Relaxed structures from a DFT study of these cases:
- tetrakis(dimethylamido)hafnium adsorbed on a full inhibitor layer of ethanol (bound by EtOH → C2H5O* + ½ H2; 6.7 per nm²) on bare W(110)
- the reaction Hf(NMe2)4 → C8H23HfN4* + H* (by C-H scission; Hf(NMe2)4 = tetrakis(dimethylamido)hafnium) at a full inhibitor layer of ethanol (bound by EtOH → C2H5O* + ½ H2; 6.7 per nm²) on bare W(110)
- the reaction [C2H5O]* + Hf(NMe2)4 → NMe2* + [C2H5O]Hf(NMe2)3 (Hf(NMe2)4 = tetrakis(dimethylamido)hafnium) at a full inhibitor layer of ethanol (bound by EtOH → C2H5O* + ½ H2; 6.7 per nm²) on bare W(110)
- the reaction Hf(NMe2)4 → Hf(NMe2)3* + NMe2* (Hf(NMe2)4 = tetrakis(dimethylamido)hafnium) at a full inhibitor layer of ethanol (bound by EtOH → C2H5O* + ½ H2; 6.7 per nm²) on bare W(110)
- tetrakis(dimethylamido)hafnium adsorbed on a full inhibitor layer of ethanol (bound by EtOH → C2H5O* + ½ H2; 6.7 per nm²), less one molecule per cell, on bare W(110)
- the reaction Hf(NMe2)4 → C8H23HfN4* + H* (by C-H scission; Hf(NMe2)4 = tetrakis(dimethylamido)hafnium) at a full inhibitor layer of ethanol (bound by EtOH → C2H5O* + ½ H2; 6.7 per nm²), less one molecule per cell, on bare W(110)
- the reaction Hf(NMe2)4 → Hf(NMe2)3* + NMe2* (Hf(NMe2)4 = tetrakis(dimethylamido)hafnium) at a full inhibitor layer of ethanol (bound by EtOH → C2H5O* + ½ H2; 6.7 per nm²), less one molecule per cell, on bare W(110)
- the reaction [C2H5O]* + Hf(NMe2)4 → NMe2* + [C2H5O]Hf(NMe2)3 (Hf(NMe2)4 = tetrakis(dimethylamido)hafnium) at a full inhibitor layer of ethanol (bound by EtOH → C2H5O* + ½ H2; 6.7 per nm²), less one molecule per cell, on bare W(110)

They can include metastable forms and reference structures, such as a clean host or a free molecule. Learned potentials proposed many of the starting structures, and made any amorphous part.

A slab (C28H74HfN4O10W84), relaxed in r2SCAN+rVV10 with the first 42 atoms held:
201
Lattice="12.9382 0 0 -5.9863 11.47 0 0 0 30" pbc="T T F"
W 3.862 0.273 6
W 11.586 0.819 6
W 6.373 1.365 6
W 1.159 1.912 6
W 8.883 2.458 6
W 3.669 3.004 6
W -1.545 3.55 6
W 6.179 4.096 6
W 0.965 4.643 6
W 8.69 5.189 6
W 3.476 5.735 6
W -1.738 6.281 6
W 5.986 6.827 6
W 0.772 7.374 6
W 8.497 7.92 6
W 3.283 8.466 6
W -1.931 9.012 6
W 5.793 9.558 6
W 0.579 10.104 6
W -4.635 10.651 6
W 3.09 11.197 6
W 0 0 8.235
W 7.724 0.546 8.235
W 2.51 1.092 8.235
W 10.235 1.639 8.235
W 5.021 2.185 8.235
W -0.193 2.731 8.235
W 7.531 3.277 8.235
W 2.317 3.823 8.235
W 10.042 4.37 8.235
W 4.828 4.916 8.235
W -0.386 5.462 8.235
W 7.338 6.008 8.235
W 2.124 6.554 8.235
W -3.09 7.101 8.235
W 4.635 7.647 8.235
W -0.579 8.193 8.235
W 7.145 8.739 8.235
W 1.931 9.285 8.235
W -3.283 9.832 8.235
W 4.441 10.378 8.235
W -0.772 10.924 8.235
W 8.89 2.464 10.446
W 3.862 0.27 10.487
W 11.578 0.809 10.481
W 6.375 1.378 10.463
W 1.158 1.915 10.47
W 3.664 3.01 10.497
W -1.548 3.548 10.474
W 6.193 4.108 10.454
W 0.96 4.645 10.48
W 8.696 5.198 10.477
W 3.484 5.751 10.488
W -1.731 6.293 10.465
W 5.99 6.837 10.477
W 0.765 7.378 10.469
W 8.502 7.911 10.477
W 3.285 8.467 10.47
W -1.931 9.011 10.479
W 5.771 9.528 10.525
W 0.571 10.09 10.463
W -4.637 10.646 10.464
W 3.09 11.184 10.479
W 7.714 0.57 12.521
W 0.063 0.056 12.618
W 5.106 2.211 12.638
W -0.278 2.701 12.637
W 10.041 4.379 12.551
W 4.812 4.929 12.596
W 2.179 6.516 12.592
W -0.536 8.143 12.648
W 7.121 8.683 12.617
W -3.205 9.85 12.643
W 2.422 1.027 12.651
W 10.239 1.673 12.691
W 7.487 3.285 12.681
W 2.344 3.748 12.714
W -0.346 5.468 12.683
W 7.341 6.029 12.66
W -3.084 7.115 12.688
W 1.921 9.301 12.682
W 4.295 10.379 12.713
W -0.804 10.954 12.674
W 4.648 7.691 12.886
O 3.127 5.179 14.082
O 6.582 10.128 14.138
O 10.208 0.311 14.315
O 5.029 0.898 14.284
O 2.592 2.34 14.305
O -0.065 4.063 14.303
O 7.284 4.636 14.345
O -3.438 8.55 14.318
O 0.66 8.807 14.337
O 4.757 7.734 14.821
H 8.274 0.056 14.994
H 6.813 1.457 15.147
H -1.955 4.011 15.109
H 1.094 6.959 15.126
H 0.876 1.662 15.195
H 9.138 4.437 15.221
H -1.629 8.915 15.238
H -4.761 10.737 15.263
C 9.295 0.186 15.399
C -0.914 3.88 15.439
C 8.156 4.876 15.448
H 6.729 7.585 15.379
C 7.198 10.281 15.435
C 5.803 1.14 15.454
C 1.842 2.086 15.497
C 3.092 5.283 15.523
H 8.309 5.953 15.534
C 0.876 7.978 15.478
C -2.68 8.757 15.508
H 5.011 4.32 15.578
H 5.784 6.142 15.601
H 9.193 2.289 15.739
H 3.308 6.327 15.742
C 5.741 7.227 15.7
H 0.187 10.528 15.725
H 2.954 0.29 15.821
H -0.825 2.841 15.774
H 2.068 5.062 15.828
H 2.92 8.55 15.829
H 12.151 0.627 15.91
H -2.559 6.666 15.942
H 7.364 9.287 15.855
H 3.535 10.723 15.923
H 5.352 1.988 15.977
H 1.643 3.037 15.997
H -0.071 7.927 16.029
H -3.03 9.683 15.977
C 4.099 4.374 16.179
H -0.591 5.863 16.179
C 9.368 1.38 16.317
H 3.726 3.364 16.296
C -0.133 11.38 16.326
C 2.573 1.126 16.41
C 1.977 8.489 16.376
C 6.366 11.126 16.362
C -2.839 7.589 16.452
H 7.296 3.276 16.617
C -0.585 4.842 16.554
H 5.409 10.653 16.577
C 7.608 4.313 16.744
H 10.342 1.456 16.802
H -3.873 7.499 16.795
H 1.734 9.466 16.793
H -1.11 11.157 16.759
H 3.42 1.588 16.919
H 0.391 4.637 16.997
H 6.567 0.05 17.143
H 8.604 1.306 17.096
H 6.753 4.886 17.103
C 5.468 7.617 17.14
H 1.897 0.745 17.178
H 4.362 4.766 17.164
H 2.106 7.793 17.211
H 5.389 8.699 17.25
H -1.336 4.76 17.345
H -2.202 7.714 17.332
H 6.898 11.271 17.305
H 8.385 4.344 17.513
H 4.538 7.175 17.504
H 6.284 7.268 17.779
H -4.052 9.515 17.928
H -0.236 2.281 18.044
H 5.251 2.801 18.306
H 1.313 3.008 18.487
H -1.493 9.722 18.675
H 5.39 1.145 18.906
C 0.382 2.606 18.896
C -4.221 9.665 19.003
H -5.221 10.09 19.121
C 5.198 2.176 19.209
H -0.157 3.433 19.387
H 3.564 4.327 19.416
H -4.221 8.668 19.473
H 11.717 0.56 19.593
N -3.231 10.529 19.6
C -1.918 9.924 19.671
N 0.652 1.519 19.806
N 3.914 2.281 19.861
H 6.02 2.495 19.869
H -1.937 8.971 20.223
H -1.214 10.584 20.193
C 3.613 3.637 20.273
Hf 2.508 0.909 20.389
C 12.375 0.975 20.372
H 2.637 3.686 20.775
H 11.797 1.737 20.916
H 4.362 4.033 20.975
H 12.601 0.17 21.079
H -4.348 10.199 22.3
N 2.509 0.637 22.414
H 3.415 2.469 22.906
C -4.016 10.923 23.049
C 2.996 1.584 23.393
H -3.265 10.424 23.681
H -4.876 11.158 23.695
H 3.788 1.149 24.021
H 2.197 1.922 24.07

A slab (C28H74HfN4O10W84), relaxed in r2SCAN+rVV10 with the first 42 atoms held:
201
Lattice="12.9382 0 0 -5.9863 11.47 0 0 0 30" pbc="T T F"
W 3.862 0.273 6
W 11.586 0.819 6
W 6.373 1.365 6
W 1.159 1.912 6
W 8.883 2.458 6
W 3.669 3.004 6
W -1.545 3.55 6
W 6.179 4.096 6
W 0.965 4.643 6
W 8.69 5.189 6
W 3.476 5.735 6
W -1.738 6.281 6
W 5.986 6.827 6
W 0.772 7.374 6
W 8.497 7.92 6
W 3.283 8.466 6
W -1.931 9.012 6
W 5.793 9.558 6
W 0.579 10.104 6
W -4.635 10.651 6
W 3.09 11.197 6
W 0 0 8.235
W 7.724 0.546 8.235
W 2.51 1.092 8.235
W 10.235 1.639 8.235
W 5.021 2.185 8.235
W -0.193 2.731 8.235
W 7.531 3.277 8.235
W 2.317 3.823 8.235
W 10.042 4.37 8.235
W 4.828 4.916 8.235
W -0.386 5.462 8.235
W 7.338 6.008 8.235
W 2.124 6.554 8.235
W -3.09 7.101 8.235
W 4.635 7.647 8.235
W -0.579 8.193 8.235
W 7.145 8.739 8.235
W 1.931 9.285 8.235
W -3.283 9.832 8.235
W 4.441 10.378 8.235
W -0.772 10.924 8.235
W 8.89 2.463 10.446
W 3.862 0.268 10.487
W 11.578 0.808 10.48
W 6.376 1.376 10.463
W 1.158 1.915 10.47
W 3.663 3.01 10.497
W -1.548 3.548 10.473
W 6.193 4.106 10.454
W 0.961 4.645 10.48
W 8.696 5.197 10.477
W 3.485 5.751 10.489
W -1.731 6.292 10.464
W 5.991 6.836 10.477
W 0.765 7.378 10.47
W 8.502 7.91 10.476
W 3.287 8.467 10.473
W -1.931 9.011 10.479
W 5.771 9.527 10.524
W 0.572 10.089 10.463
W -4.637 10.647 10.463
W 3.091 11.182 10.481
W 7.715 0.567 12.523
W 0.06 0.058 12.612
W 5.103 2.209 12.635
W -0.282 2.705 12.636
W 10.039 4.381 12.552
W 4.812 4.923 12.601
W 2.177 6.512 12.593
W -0.539 8.143 12.646
W 7.119 8.681 12.612
W -3.211 9.851 12.642
W 2.42 1.025 12.653
W 10.239 1.674 12.689
W 7.486 3.283 12.679
W 2.342 3.748 12.712
W -0.346 5.47 12.682
W 7.34 6.026 12.66
W -3.088 7.114 12.686
W 1.922 9.297 12.681
W 4.298 10.379 12.723
W -0.805 10.953 12.675
W 4.645 7.684 12.886
O 3.125 5.175 14.086
O 6.529 10.131 14.115
O 10.187 0.322 14.317
O 5.003 0.9 14.281
O 2.561 2.337 14.312
O -0.079 4.071 14.305
O 7.269 4.632 14.344
O -3.453 8.549 14.316
O 0.658 8.812 14.335
O 4.752 7.724 14.822
H 8.234 0.118 14.962
H -1.975 4.073 15.098
H 1.081 6.962 15.124
H 6.76 1.493 15.175
H 0.83 1.662 15.179
H 9.112 4.41 15.234
H -1.655 8.943 15.244
H -4.816 10.706 15.258
C 9.254 0.207 15.384
C -0.941 3.901 15.432
H 6.722 7.517 15.372
C 7.139 10.259 15.42
C 5.755 1.144 15.464
C 1.797 2.077 15.494
C 8.133 4.859 15.456
C 3.072 5.275 15.527
H 8.298 5.933 15.55
C 0.865 7.981 15.477
C -2.702 8.757 15.51
H 4.973 4.279 15.6
H 5.734 6.106 15.606
C 5.724 7.192 15.7
H 0.219 10.544 15.71
H 2.902 0.277 15.809
H 9.211 2.307 15.758
H -0.889 2.856 15.755
H 2.041 5.062 15.816
H 3.294 6.316 15.752
H 2.91 8.542 15.84
H 7.293 9.256 15.821
H 12.13 0.615 15.937
H -2.542 6.663 15.909
H 3.455 10.729 15.896
H 5.273 1.968 15.996
H 1.598 3.025 16.001
H -0.085 7.933 16.022
H -3.075 9.668 15.992
C 4.059 4.354 16.197
H -0.561 5.866 16.198
C 9.346 1.383 16.323
H 3.667 3.352 16.319
C -0.156 11.371 16.315
C 2.515 1.106 16.404
C -2.836 7.573 16.436
C 1.964 8.485 16.382
C 6.314 11.095 16.36
H 5.344 10.638 16.55
H 7.247 3.261 16.608
C -0.59 4.84 16.561
C 7.57 4.293 16.744
H -1.139 11.097 16.705
H 10.313 1.42 16.828
H -3.866 7.458 16.782
H 1.724 9.461 16.802
H 3.356 1.563 16.927
H 0.376 4.6 17.007
H 8.566 1.319 17.086
H 6.719 4.872 17.101
C 5.468 7.594 17.139
H 6.506 0.057 17.16
H 1.828 0.718 17.161
H 4.324 4.748 17.182
H 2.085 7.785 17.215
H -1.348 4.773 17.346
H -2.196 7.694 17.315
H 5.436 8.678 17.251
H 6.84 11.198 17.313
H 8.343 4.309 17.519
H 4.52 7.191 17.503
H 6.268 7.209 17.779
H -4.118 9.432 17.947
H -0.299 2.277 17.958
H 5.047 2.701 18.401
H 1.202 3.007 18.552
H -1.584 9.706 18.71
H 4.972 0.977 18.777
C 0.249 2.573 18.867
C -4.303 9.527 19.026
C 4.933 1.974 19.22
H 7.619 9.907 19.152
H 11.572 0.469 19.362
H -0.342 3.364 19.355
H -4.266 8.514 19.455
N 0.474 1.449 19.744
H 3.642 4.272 19.719
C -2.013 9.853 19.713
N -3.349 10.406 19.666
H 5.811 2.09 19.875
N 3.692 2.168 19.936
C 12.168 0.862 20.201
H -1.993 8.881 20.227
H -1.334 10.522 20.258
Hf 2.273 0.779 20.419
C 3.603 3.498 20.502
H 11.541 1.596 20.729
H 12.36 0.036 20.892
H 2.659 3.633 21.04
H 4.42 3.705 21.21
N 2.053 0.578 22.441
H 1.199 2.494 22.597
H -3.184 10.1 22.652
C 1.518 1.663 23.235
C -3.578 10.914 23.265
H 0.637 1.344 23.812
H -4.448 10.525 23.817
H 2.253 2.057 23.954
H -2.814 11.175 24.014

A slab (C20H50O10W84), relaxed in r2SCAN+rVV10 with the first 42 atoms held:
164
Lattice="12.9382 0 0 -5.9863 11.47 0 0 0 25" pbc="T T F"
W 3.862 0.273 6
W 11.586 0.819 6
W 6.373 1.365 6
W 1.159 1.912 6
W 8.883 2.458 6
W 3.669 3.004 6
W -1.545 3.55 6
W 6.179 4.096 6
W 0.965 4.643 6
W 8.69 5.189 6
W 3.476 5.735 6
W -1.738 6.281 6
W 5.986 6.827 6
W 0.772 7.374 6
W 8.497 7.92 6
W 3.283 8.466 6
W -1.931 9.012 6
W 5.793 9.558 6
W 0.579 10.104 6
W -4.635 10.651 6
W 3.09 11.197 6
W 0 0 8.235
W 7.724 0.546 8.235
W 2.51 1.092 8.235
W 10.235 1.639 8.235
W 5.021 2.185 8.235
W -0.193 2.731 8.235
W 7.531 3.277 8.235
W 2.317 3.823 8.235
W 10.042 4.37 8.235
W 4.828 4.916 8.235
W -0.386 5.462 8.235
W 7.338 6.008 8.235
W 2.124 6.554 8.235
W -3.09 7.101 8.235
W 4.635 7.647 8.235
W -0.579 8.193 8.235
W 7.145 8.739 8.235
W 1.931 9.285 8.235
W -3.283 9.832 8.235
W 4.441 10.378 8.235
W -0.772 10.924 8.235
W 6.191 4.107 10.431
W 3.859 0.266 10.481
W 11.588 0.817 10.485
W 6.391 1.4 10.47
W 1.163 1.91 10.476
W 8.89 2.456 10.464
W 3.659 3.016 10.485
W -1.544 3.547 10.477
W 0.962 4.641 10.479
W 8.689 5.177 10.476
W 3.479 5.75 10.478
W -1.733 6.286 10.467
W 5.99 6.838 10.456
W 0.761 7.374 10.468
W 8.511 7.926 10.476
W 3.284 8.46 10.472
W -1.941 8.997 10.476
W 5.777 9.537 10.522
W 0.58 10.101 10.464
W -4.632 10.648 10.488
W 3.097 11.192 10.479
W 7.67 0.623 12.585
W 5.118 2.249 12.565
W -0.252 2.71 12.646
W 10.019 4.37 12.566
W 4.875 4.951 12.595
W 7.303 6.066 12.559
W 2.188 6.482 12.588
W -0.517 8.139 12.643
W 7.1 8.749 12.634
W -0.83 10.893 12.604
W 0.069 0.068 12.653
W 2.473 1.029 12.686
W 10.234 1.661 12.686
W 2.389 3.734 12.707
W -0.334 5.447 12.682
W -3.105 7.112 12.686
W 1.918 9.287 12.654
W -3.168 9.838 12.702
W 4.27 10.394 12.681
W 7.559 3.367 12.895
W 4.642 7.725 12.905
O 5.93 0.793 14.016
O 3.22 5.167 14.084
O 6.727 10.135 14.221
O -0.129 4.112 14.338
O 10.157 0.313 14.36
O 2.677 2.334 14.362
O -3.257 8.386 14.366
O 0.704 8.76 14.36
O 7.514 3.536 14.812
O 4.759 7.709 14.814
H 8.358 1.057 15.045
H -2.048 4.196 15.065
H 2.044 7.399 15.096
H 1.017 1.466 15.217
H 0.361 6.907 15.2
H -4.461 10.52 15.213
C 9.092 0.283 15.322
C 1.035 7.76 15.329
H -1.444 8.731 15.285
H 2.606 10.781 15.262
C 5.638 1.072 15.407
H 4.644 1.515 15.412
C -1.046 3.912 15.415
C 7.477 10.13 15.445
C 1.823 2.151 15.503
C 3.298 5.152 15.53
H -2.143 7.124 15.526
C -2.378 8.194 15.48
H -1.081 2.838 15.64
H 4.832 3.642 15.589
H 8.882 4.815 15.618
H 4.868 9.561 15.643
H 6.361 1.825 15.723
H 1.352 3.105 15.729
H 5.428 5.301 15.652
H 7.587 9.086 15.745
H 9.264 3.096 15.776
C 8.444 3.824 15.825
H 2.461 4.561 15.899
H 3.167 6.18 15.865
C 4.423 8.587 15.858
H 3.339 8.738 15.873
H -1.052 10.587 15.91
C 4.631 4.634 15.99
H 12.428 0.416 16.146
H 0.672 10.829 16.195
C -0.304 11.304 16.251
H 2.973 0.636 16.539
H -0.724 5.778 16.46
C 6.837 10.949 16.543
C 9.564 0.54 16.738
C 2.569 1.636 16.712
C -0.687 4.706 16.652
H 10.195 1.429 16.793
C 0.971 8.25 16.761
C -2.977 8.626 16.803
H -3.179 9.698 16.833
H 1.652 9.082 16.947
H 3.388 2.302 16.991
H 0.31 4.458 17.023
H -3.902 8.087 17.012
H -0.035 8.568 17.033
H 6.028 10.418 17.035
H 4.65 4.586 17.083
H 4.139 11.166 17.136
C 7.809 3.819 17.201
H 5.988 7.902 17.177
C 4.906 8.052 17.192
H 5.473 0.092 17.293
H 7.054 4.6 17.287
H -5.35 11.177 17.302
H 8.693 0.701 17.379
H 7.338 2.858 17.421
H -1.407 4.481 17.444
H 4.436 7.097 17.431
H 1.259 7.427 17.422
H 1.879 1.585 17.558
H -2.269 8.395 17.603
H 8.577 3.997 17.959
H 4.664 8.754 17.994

A slab (C28H74HfN4O10W84), relaxed in r2SCAN+rVV10 with the first 42 atoms held:
201
Lattice="12.9382 0 0 -5.9863 11.47 0 0 0 30" pbc="T T F"
W 3.862 0.273 6
W 11.586 0.819 6
W 6.373 1.365 6
W 1.159 1.912 6
W 8.883 2.458 6
W 3.669 3.004 6
W -1.545 3.55 6
W 6.179 4.096 6
W 0.965 4.643 6
W 8.69 5.189 6
W 3.476 5.735 6
W -1.738 6.281 6
W 5.986 6.827 6
W 0.772 7.374 6
W 8.497 7.92 6
W 3.283 8.466 6
W -1.931 9.012 6
W 5.793 9.558 6
W 0.579 10.104 6
W -4.635 10.651 6
W 3.09 11.197 6
W 0 0 8.235
W 7.724 0.546 8.235
W 2.51 1.092 8.235
W 10.235 1.639 8.235
W 5.021 2.185 8.235
W -0.193 2.731 8.235
W 7.531 3.277 8.235
W 2.317 3.823 8.235
W 10.042 4.37 8.235
W 4.828 4.916 8.235
W -0.386 5.462 8.235
W 7.338 6.008 8.235
W 2.124 6.554 8.235
W -3.09 7.101 8.235
W 4.635 7.647 8.235
W -0.579 8.193 8.235
W 7.145 8.739 8.235
W 1.931 9.285 8.235
W -3.283 9.832 8.235
W 4.441 10.378 8.235
W -0.772 10.924 8.235
W 8.89 2.47 10.447
W 6.193 4.109 10.439
W 3.862 0.271 10.484
W 11.584 0.816 10.482
W 6.38 1.399 10.466
W 1.159 1.907 10.483
W 3.664 3.012 10.499
W -1.544 3.547 10.477
W 0.96 4.641 10.475
W 8.69 5.178 10.481
W 3.48 5.748 10.472
W -1.73 6.286 10.465
W 5.993 6.836 10.477
W 0.759 7.376 10.466
W 8.511 7.917 10.484
W 3.28 8.462 10.478
W -1.935 9.011 10.474
W 5.769 9.538 10.52
W 0.57 10.093 10.456
W -4.643 10.642 10.474
W 3.089 11.193 10.474
W 7.717 0.571 12.51
W 5.113 2.222 12.62
W 10.022 4.363 12.563
W 4.861 4.967 12.588
W 7.284 6.063 12.636
W 2.187 6.493 12.572
W -0.525 8.149 12.638
W -3.184 9.841 12.649
W 0.07 0.038 12.663
W 2.421 1.025 12.663
W 10.274 1.654 12.689
W -0.264 2.714 12.653
W 2.365 3.758 12.701
W -0.342 5.442 12.678
W -3.037 7.097 12.676
W 7.112 8.743 12.652
W 1.901 9.315 12.673
W 4.283 10.393 12.679
W -0.807 10.958 12.661
W 7.535 3.308 12.841
W 4.596 7.732 12.898
H 7.496 7.341 13.941
O 3.198 5.179 14.076
O 5.009 0.882 14.273
O 2.598 2.343 14.3
O -0.081 4.092 14.35
O -3.216 8.482 14.304
O 6.761 10.103 14.26
O 10.28 0.33 14.371
O 0.684 8.671 14.359
O 7.51 3.595 14.775
O 4.67 7.789 14.855
H 6.867 1.236 15.046
H 8.618 1.232 15.139
H -1.969 4.351 15.119
H 1.949 7.251 15.141
H 0.236 6.858 15.226
H -1.379 8.709 15.214
H -4.398 10.479 15.188
H 0.918 1.688 15.279
C 0.958 7.674 15.346
C 9.272 0.392 15.385
C 5.856 1.028 15.405
C -1.011 3.902 15.421
H 3.111 9 15.404
C 7.568 10.043 15.441
H 2.67 10.958 15.35
C 1.883 2.153 15.52
H -1.186 2.825 15.54
H 5.374 4.653 15.543
C 3.291 5.177 15.509
C -2.437 8.636 15.479
H 4.711 9.712 15.52
H 9.328 3.031 15.554
H 4.269 3.286 15.581
C 4.148 8.791 15.689
H 7.718 8.985 15.683
H 0.135 10.405 15.663
C 8.465 3.667 15.792
H 8.862 4.695 15.834
H 3.48 6.21 15.8
H 1.677 3.132 15.949
H 2.316 4.871 15.897
H -2.504 6.54 15.93
H -2.71 9.59 15.948
H 5.544 1.917 15.956
C 4.425 4.294 15.952
H 2.911 0.342 16.053
C -0.135 11.268 16.27
H 12.647 0.308 16.354
H 7.595 6.144 16.381
H 5.851 6.754 16.423
C -2.709 7.493 16.427
C 2.66 1.305 16.5
H -0.349 5.575 16.634
C 6.967 10.765 16.618
C -0.556 4.51 16.734
H -3.758 7.51 16.723
H -1.109 11.092 16.729
C 9.838 0.6 16.775
H 10.437 1.513 16.829
H 3.587 1.786 16.809
C 0.901 8.218 16.76
H 1.573 9.064 16.894
H 4.502 4.269 17.045
C 6.746 6.479 16.963
H -0.104 8.547 17.025
H 6.107 10.234 17.017
H 7.494 2.248 17.098
C 7.864 3.272 17.131
H 0.334 4.017 17.13
H 4.473 11.239 17.091
H 0.605 11.371 17.07
C 4.209 8.444 17.174
H -2.092 7.565 17.327
H 2.053 1.138 17.392
H 7.027 3.924 17.386
H 3.732 7.48 17.381
H -5.221 10.817 17.411
H 9.013 0.694 17.484
H -1.357 4.393 17.471
H 1.199 7.43 17.456
H 5.248 8.44 17.516
H 3.675 9.2 17.752
H 8.618 3.334 17.921
H 2.84 5.475 17.955
H 8.783 5.795 18.101
N 6.798 6.508 18.289
C 8.101 6.152 18.873
C 2.507 5.459 18.991
H 1.478 5.846 19.015
H 2.461 4.406 19.311
H 8.556 7.025 19.353
H 6.436 10.552 19.5
H 7.982 5.38 19.631
Hf 5.264 7.007 19.75
N 3.382 6.241 19.832
H 7.35 9.086 19.868
H 4.016 10.604 19.933
C 6.517 9.714 20.206
N 5.286 8.953 20.272
C 4.161 9.781 20.649
H 5.417 4.286 20.676
H 3.24 9.194 20.671
C 2.846 6.345 21.182
H 1.869 6.849 21.182
H 6.791 10.129 21.187
N 6.153 6.141 21.345
H 7.014 4.204 21.435
C 6.034 4.703 21.479
H 2.714 5.357 21.647
H 4.303 10.232 21.642
H 3.514 6.921 21.832
H 6.992 7.805 22.298
H 5.568 4.42 22.435
H 7.987 6.337 22.378
C 6.954 6.719 22.397
H 6.545 6.485 23.392

A slab (C28H74HfN4O10W84), relaxed in r2SCAN+rVV10 with the first 42 atoms held:
201
Lattice="12.9382 0 0 -5.9863 11.47 0 0 0 30" pbc="T T F"
W 3.862 0.273 6
W 11.586 0.819 6
W 6.373 1.365 6
W 1.159 1.912 6
W 8.883 2.458 6
W 3.669 3.004 6
W -1.545 3.55 6
W 6.179 4.096 6
W 0.965 4.643 6
W 8.69 5.189 6
W 3.476 5.735 6
W -1.738 6.281 6
W 5.986 6.827 6
W 0.772 7.374 6
W 8.497 7.92 6
W 3.283 8.466 6
W -1.931 9.012 6
W 5.793 9.558 6
W 0.579 10.104 6
W -4.635 10.651 6
W 3.09 11.197 6
W 0 0 8.235
W 7.724 0.546 8.235
W 2.51 1.092 8.235
W 10.235 1.639 8.235
W 5.021 2.185 8.235
W -0.193 2.731 8.235
W 7.531 3.277 8.235
W 2.317 3.823 8.235
W 10.042 4.37 8.235
W 4.828 4.916 8.235
W -0.386 5.462 8.235
W 7.338 6.008 8.235
W 2.124 6.554 8.235
W -3.09 7.101 8.235
W 4.635 7.647 8.235
W -0.579 8.193 8.235
W 7.145 8.739 8.235
W 1.931 9.285 8.235
W -3.283 9.832 8.235
W 4.441 10.378 8.235
W -0.772 10.924 8.235
W 6.191 4.103 10.442
W 3.869 0.275 10.49
W 11.579 0.822 10.489
W 6.375 1.382 10.459
W 1.16 1.915 10.474
W 8.898 2.482 10.459
W 3.669 3.015 10.507
W -1.541 3.555 10.491
W 0.957 4.641 10.479
W 8.708 5.2 10.485
W 3.48 5.742 10.478
W -1.732 6.28 10.478
W 5.99 6.836 10.476
W 0.757 7.37 10.471
W 8.519 7.928 10.476
W 3.274 8.459 10.458
W -1.931 9.016 10.479
W 5.77 9.537 10.511
W 0.568 10.087 10.458
W -4.642 10.649 10.466
W 3.088 11.185 10.464
W 7.73 0.556 12.515
W 0.076 0.046 12.648
W 2.427 1.031 12.639
W 4.873 4.931 12.617
W 7.278 6.092 12.591
W 2.184 6.481 12.572
W -0.519 8.148 12.649
W 7.135 8.765 12.635
W 10.262 1.616 12.678
W 5.154 2.233 12.666
W -0.268 2.719 12.656
W 7.542 3.254 12.668
W 2.353 3.76 12.699
W 9.984 4.421 12.664
W -0.376 5.436 12.695
W -3.037 7.137 12.691
W 1.915 9.314 12.666
W -3.174 9.854 12.66
W 4.298 10.346 12.667
W -0.79 10.963 12.676
W 4.593 7.717 12.889
H 7.49 7.393 13.888
O 3.184 5.17 14.095
O 6.745 10.144 14.242
O 10.319 0.228 14.312
O 5.152 0.901 14.3
O 2.692 2.335 14.27
O -3.25 8.519 14.345
O 8.637 3.912 14.359
O -0.106 4.077 14.364
O 0.714 8.718 14.354
O 4.735 7.524 14.772
H 7.25 5.349 14.931
H 7.029 1.352 15.032
H 2.439 11.358 15.049
H 2.052 7.339 15.057
H 1.038 1.628 15.25
H -1.983 4.245 15.224
H -1.417 8.901 15.228
C 8.194 4.895 15.3
H 0.35 6.907 15.264
C 1.066 7.734 15.328
H -4.514 10.679 15.277
C 9.442 0.085 15.425
C 6.022 1.101 15.409
H 8.935 5.691 15.357
C 2.004 2.083 15.499
C -0.989 3.849 15.472
C 3.194 5.175 15.539
C -2.459 8.72 15.514
C 7.441 10.247 15.489
H -1.104 2.768 15.598
H 4.305 3.353 15.648
H 9.285 2.196 15.693
H 5.286 4.814 15.747
H 0.341 10.488 15.687
H 5.135 9.234 15.764
H 3.131 0.297 15.862
H 5.675 1.987 15.949
H 2.216 4.818 15.868
H 3.306 6.209 15.857
H 7.6 9.233 15.869
H 1.801 3.036 15.985
H -2.213 6.636 15.966
C 4.807 8.218 15.98
H -2.818 9.631 16.006
H 3.752 10.658 15.977
H 12.435 0.6 16.055
C 4.345 4.357 16.058
C 9.478 1.311 16.301
C 0.069 11.352 16.291
C 2.817 1.189 16.404
H 3.802 8.286 16.423
H 6.734 7.395 16.477
C -2.572 7.544 16.457
C 6.699 11.103 16.494
H 7.236 3.468 16.603
H -0.297 5.545 16.631
C 7.949 4.292 16.665
C 1.106 8.282 16.74
H 10.446 1.421 16.794
H 3.711 1.693 16.766
C -0.49 4.479 16.757
H -3.605 7.386 16.777
H 1.828 9.096 16.834
H 5.772 10.644 16.835
H -0.9 11.164 16.756
C 5.759 7.542 16.947
H 6.8 0 17.084
H 8.708 1.25 17.074
H 8.879 3.912 17.093
H 0.421 4.002 17.124
H 0.131 8.653 17.056
H 4.327 4.309 17.153
H 2.222 0.896 17.272
H 7.549 5.057 17.337
H 5.386 6.568 17.266
H -1.965 7.716 17.35
H 1.402 7.477 17.418
H -5.607 11.262 17.37
H -1.259 4.369 17.529
H 5.888 8.16 17.84
H 5.41 2.153 18.083
H 3.495 7.553 18.64
H 3.328 5.802 18.795
H 6.9 2.576 18.928
H 3.211 3.037 19.019
C 5.844 2.335 19.074
H 7.621 7.622 19.293
H 9.274 4.297 19.426
C 3.437 6.729 19.365
H -3.573 6.953 19.471
H 5.78 1.389 19.634
C 8.295 6.827 19.578
N 5.166 3.409 19.764
C 3.757 3.129 19.97
N 7.785 5.669 20.028
H 2.517 6.878 19.951
N 4.612 6.687 20.206
H 4.908 8.78 20.241
C 8.758 4.627 20.334
H 3.605 2.193 20.529
H 3.278 3.933 20.545
Hf 5.846 5.121 20.586
H 8.264 3.759 20.783
C 4.788 7.93 20.93
H 9.506 4.993 21.048
H 5.685 7.895 21.558
H 3.933 8.153 21.584
N 6.016 4.812 22.596
H 4.938 3.021 22.751
H 7.189 6.549 22.801
C 5.458 3.739 23.387
C 6.724 5.771 23.417
H 6.241 3.193 23.937
H 7.532 5.291 23.99
H 4.741 4.111 24.135
H 6.062 6.269 24.142
